Relaxed crystal structures

YAuSn (R3m), relaxed in r2SCAN+rVV10:
{"group": "R3m", "cell": {"a": 4.666, "c": 34.158}, "sites": [["Sn", "3a", 0, 0, 0], ["Sn", "3a", 0, 0, 0.7786], ["Sn", "3a", 0, 0, 0.2204], ["Au", "3a", 0, 0, 0.6946], ["Au", "3a", 0, 0, 0.1343], ["Au", "3a", 0, 0, 0.9113], ["Y", "3a", 0, 0, 0.3937], ["Y", "3a", 0, 0, 0.5039], ["Y", "3a", 0, 0, 0.6113]]}

YAuSn (R3m), relaxed in r2SCAN+rVV10:
{"group": "R3m", "cell": {"a": 4.677, "c": 45.74}, "sites": [["Sn", "3a", 0, 0, 0], ["Sn", "3a", 0, 0, 0.4162], ["Sn", "3a", 0, 0, 0.164], ["Sn", "3a", 0, 0, 0.5811], ["Au", "3a", 0, 0, 0.3535], ["Au", "3a", 0, 0, 0.0998], ["Au", "3a", 0, 0, 0.5154], ["Au", "3a", 0, 0, 0.9361], ["Y", "3a", 0, 0, 0.7111], ["Y", "3a", 0, 0, 0.7933], ["Y", "3a", 0, 0, 0.8734], ["Y", "3a", 0, 0, 0.2909]]}

CaHgSn (R3m), relaxed in r2SCAN+rVV10:
{"group": "R3m", "cell": {"a": 4.82, "c": 35.562}, "sites": [["Sn", "3a", 0, 0, 0], ["Sn", "3a", 0, 0, 0.7785], ["Sn", "3a", 0, 0, 0.2202], ["Hg", "3a", 0, 0, 0.6952], ["Hg", "3a", 0, 0, 0.1329], ["Hg", "3a", 0, 0, 0.9101], ["Ca", "3a", 0, 0, 0.3952], ["Ca", "3a", 0, 0, 0.506], ["Ca", "3a", 0, 0, 0.6129]]}

YAuSn (R3m), relaxed in r2SCAN+rVV10:
{"group": "R3m", "cell": {"a": 4.681, "c": 57.551}, "sites": [["Sn", "3a", 0, 0, 0], ["Sn", "3a", 0, 0, 0.7329], ["Sn", "3a", 0, 0, 0.4675], ["Sn", "3a", 0, 0, 0.2002], ["Sn", "3a", 0, 0, 0.6002], ["Au", "3a", 0, 0, 0.681], ["Au", "3a", 0, 0, 0.4168], ["Au", "3a", 0, 0, 0.1503], ["Au", "3a", 0, 0, 0.5479], ["Au", "3a", 0, 0, 0.9502], ["Y", "3a", 0, 0, 0.367], ["Y", "3a", 0, 0, 0.1005], ["Y", "3a", 0, 0, 0.836], ["Y", "3a", 0, 0, 0.9006], ["Y", "3a", 0, 0, 0.3023]]}

YAuSn (R3m), relaxed in LDA:
{"group": "R3m", "cell": {"a": 4.621, "c": 56.64}, "sites": [["Sn", "3a", 0, 0, 0], ["Sn", "3a", 0, 0, 0.7328], ["Sn", "3a", 0, 0, 0.4676], ["Sn", "3a", 0, 0, 0.2002], ["Sn", "3a", 0, 0, 0.6002], ["Au", "3a", 0, 0, 0.6809], ["Au", "3a", 0, 0, 0.4168], ["Au", "3a", 0, 0, 0.1503], ["Au", "3a", 0, 0, 0.5479], ["Au", "3a", 0, 0, 0.9502], ["Y", "3a", 0, 0, 0.3668], ["Y", "3a", 0, 0, 0.1004], ["Y", "3a", 0, 0, 0.8362], ["Y", "3a", 0, 0, 0.9005], ["Y", "3a", 0, 0, 0.3024]]}
